Relaxed structures from a DFT study of MoO2Cl2 adsorbed on fluorinated bixbyite Y2O3(111), with 3.1 bridging F per nm²

They can include metastable forms and reference structures, such as a clean host or a free molecule. Learned potentials proposed many of the starting structures, and made any amorphous part.

A slab (Cl2F12MoO68Y48), relaxed in r2SCAN+rVV10 with the first 43 atoms held:
131
Lattice="14.9658 0 0 -7.4829 12.9608 0 0 0 30" pbc="T T F"
F 4.047 0.017 5.001
F 12.923 3.493 5
F 5.474 9.456 5.006
F 0.049 6.609 5.212
F -1.782 9.61 5.212
F 1.732 9.696 5.212
O 3.622 6.319 5.573
O -3.82 6.661 5.574
O 0.197 12.935 5.573
O 10.936 0.109 5.799
O 9.258 3.16 5.781
O 2.113 3.43 5.799
O 5.593 3.358 5.781
O 7.597 6.435 5.781
O 9.4 9.412 5.8
Y -1.974 5.538 6.064
Y 3.67 8.479 6.064
Y -1.698 11.896 6.064
Y 3.773 2.04 6.223
Y 7.346 2.067 6.154
Y 11.31 2.242 6.223
Y 9.499 5.325 6.154
Y 5.602 5.561 6.154
Y 7.366 8.671 6.223
Y 0 8.637 6.348
Y 1.764 5.469 6.401
Y -3.626 8.694 6.401
Y 1.86 11.75 6.401
Y 0.272 2.369 6.498
Y -5.563 11.536 6.499
Y 5.291 12.004 6.497
O 1.866 0.789 6.745
O 13.347 1.215 6.743
O 7.237 10.947 6.746
O 5.519 0.789 7.097
O 11.52 4.381 7.097
O -0.263 4.499 7.071
O 5.409 7.783 7.095
O 3.713 10.479 7.072
O -3.451 10.934 7.072
O -1.658 7.551 7.281
O 1.77 7.746 7.28
O -0.112 10.617 7.281
O 7.593 2.3 8.326
O 5.705 5.218 8.31
O 9.162 5.379 8.31
O 11.02 1.937 8.482
O 3.662 2.43 8.469
O 7.765 8.579 8.455
O 2.046 5.154 8.607
O -4.042 8.611 8.61
O 1.984 12.161 8.626
O 0.251 2.143 8.71
O -5.752 11.672 8.713
O 5.507 12.101 8.705
Y 2.115 0.933 9.093
Y 13.095 1.357 9.094
Y 7.235 10.656 9.089
Y 5.639 1.332 9.204
Y 10.973 4.187 9.196
Y 5.832 7.409 9.188
Y 0.002 4.331 9.276
Y -3.745 10.789 9.289
Y 3.737 10.809 9.286
Y 7.489 4.308 9.386
Y 9.134 1.214 9.531
Y 3.964 4.436 9.451
Y 1.866 7.302 9.499
Y 9.336 7.298 9.458
Y -2.108 7.685 9.504
Y 0.218 10.932 9.5
O -0.227 6.49 9.872
O 1.973 9.533 9.863
O -1.766 9.909 9.879
O 4.029 0.014 9.989
O 12.944 3.483 9.958
O 5.487 9.458 9.982
O 7.207 0.044 10.24
O 11.312 6.201 10.161
O 3.918 6.701 10.152
O 5.8 3.211 10.431
O 7.404 6.34 10.368
O 9.267 3.371 10.458
O 13.182 0.866 11.324
O 1.621 1.094 11.312
O 7.611 10.985 11.322
O 0.277 4.132 11.476
O -4.054 10.675 11.499
O 3.82 11.184 11.463
O 3.396 4.293 11.559
O 9.47 7.862 11.551
O 9.474 0.842 11.677
O 1.624 7.483 11.815
O -1.83 7.809 11.819
O 0.161 10.597 11.817
Y -1.723 3.17 12.149
Y -0.205 6.251 12.118
Y 2.205 9.663 12.107
Y -2.011 9.995 12.127
Y 5.636 9.876 12.183
Y -3.868 12.903 12.191
Y 7.468 12.956 12.253
Y 3.612 6.481 12.38
Y -3.729 6.594 12.383
Y 1.896 3.08 12.546
Y 5.25 3.465 12.536
Y 7.648 6.593 12.518
Y 9.18 9.733 12.543
Y 0.156 12.696 12.472
Y 11.287 0.135 12.607
Y 9.468 3.082 12.647
O -2.067 5.202 12.789
O 9.429 5.285 12.833
O 5.664 5.609 12.768
O 4.019 8.589 12.788
O -1.931 12.153 12.845
O 3.734 1.968 13.009
O 11.418 2.345 12.959
O 7.295 8.694 13.043
O 7.212 2.258 13.202
F -0.059 2.038 13.391
F 2.094 11.552 13.407
F 5.742 11.903 13.411
F -5.695 11.996 13.388
F 1.808 5.24 13.509
F -3.857 8.764 13.509
Cl 9.143 0.948 14.86
O 5.618 3.466 14.927
Mo 7.125 2.636 15.039
O 8.281 3.847 15.299
Cl 6.639 1.359 16.873

A slab (Cl2F12MoO68Y48), relaxed in r2SCAN+rVV10 with the first 43 atoms held:
131
Lattice="14.9658 0 0 -7.4829 12.9608 0 0 0 30" pbc="T T F"
F 4.047 0.017 5.001
F 12.923 3.493 5
F 5.474 9.456 5.006
F 0.049 6.609 5.212
F -1.782 9.61 5.212
F 1.732 9.696 5.212
O 3.622 6.319 5.573
O -3.82 6.661 5.574
O 0.197 12.935 5.573
O 10.936 0.109 5.799
O 9.258 3.16 5.781
O 2.113 3.43 5.799
O 5.593 3.358 5.781
O 7.597 6.435 5.781
O 9.4 9.412 5.8
Y -1.974 5.538 6.064
Y 3.67 8.479 6.064
Y -1.698 11.896 6.064
Y 3.773 2.04 6.223
Y 7.346 2.067 6.154
Y 11.31 2.242 6.223
Y 9.499 5.325 6.154
Y 5.602 5.561 6.154
Y 7.366 8.671 6.223
Y 0 8.637 6.348
Y 1.764 5.469 6.401
Y -3.626 8.694 6.401
Y 1.86 11.75 6.401
Y 0.272 2.369 6.498
Y -5.563 11.536 6.499
Y 5.291 12.004 6.497
O 1.866 0.789 6.745
O 13.347 1.215 6.743
O 7.237 10.947 6.746
O 5.519 0.789 7.097
O 11.52 4.381 7.097
O -0.263 4.499 7.071
O 5.409 7.783 7.095
O 3.713 10.479 7.072
O -3.451 10.934 7.072
O -1.658 7.551 7.281
O 1.77 7.746 7.28
O -0.112 10.617 7.281
O 7.59 2.312 8.299
O 5.715 5.228 8.291
O 9.163 5.394 8.293
O 11.042 1.94 8.461
O 3.652 2.417 8.457
O 7.758 8.587 8.455
O 2.039 5.147 8.615
O -4.049 8.617 8.611
O 1.983 12.151 8.627
O 0.259 2.143 8.724
O -5.736 11.66 8.725
O 5.486 12.097 8.723
Y 2.113 0.931 9.063
Y 13.103 1.361 9.092
Y 7.226 10.657 9.097
Y 5.643 1.349 9.187
Y 10.994 4.198 9.185
Y 5.828 7.407 9.181
Y 0.016 4.344 9.325
Y 7.49 4.32 9.347
Y -3.716 10.763 9.31
Y 3.704 10.78 9.325
Y 3.977 4.432 9.444
Y 9.322 7.298 9.446
Y 9.148 1.23 9.454
Y 1.878 7.284 9.519
Y -2.127 7.657 9.478
Y 0.209 10.96 9.534
O -0.239 6.497 9.892
O 1.917 9.523 9.942
O -1.737 9.874 9.904
O 4.039 0.003 9.993
O 12.953 3.479 9.998
O 5.478 9.456 9.992
O 7.202 0.109 10.229
O 11.27 6.187 10.15
O 3.954 6.672 10.151
O 5.797 3.234 10.358
O 9.285 3.389 10.381
O 7.39 6.33 10.37
O 13.205 0.868 11.321
O 1.655 1.053 11.325
O 7.63 10.982 11.325
O 3.462 4.239 11.532
O 9.447 7.861 11.534
O 3.761 11.113 11.523
O 9.592 0.845 11.562
O 0.302 4.174 11.564
O -3.949 10.678 11.575
O -1.95 7.771 11.721
O 1.69 7.368 11.767
O 0.124 10.792 11.829
Y -4.013 12.92 12.109
Y -1.732 3.189 12.205
Y -0.255 6.357 12.183
Y 2.083 9.577 12.225
Y -1.897 9.843 12.183
Y 5.585 9.838 12.197
Y 7.461 12.946 12.264
Y 3.653 6.398 12.396
Y -3.781 6.575 12.383
Y 0.324 12.958 12.439
Y 11.372 0.133 12.546
Y 9.39 3.092 12.534
Y 5.478 3.323 12.5
Y 7.619 6.582 12.521
Y 9.182 9.71 12.543
Y 1.982 3.123 12.567
O 7.38 2.192 12.839
O -2.101 5.215 12.797
O 3.985 8.548 12.808
O 9.37 5.28 12.886
O 5.72 5.484 12.866
O 3.853 1.906 12.967
O 11.38 2.311 13.038
O 7.288 8.689 13.053
F -0.032 2.021 13.385
F 5.759 11.887 13.406
F -5.707 11.991 13.4
O -2.148 12.078 13.37
F -3.917 8.679 13.532
F 2.136 11.948 13.506
F 2.116 5.112 13.649
Cl -0.05 8.621 14.049
O -0.055 12.891 14.958
Mo -1.706 12.447 15.099
O 4.908 0.807 15.679
Cl -2.044 10.667 16.439
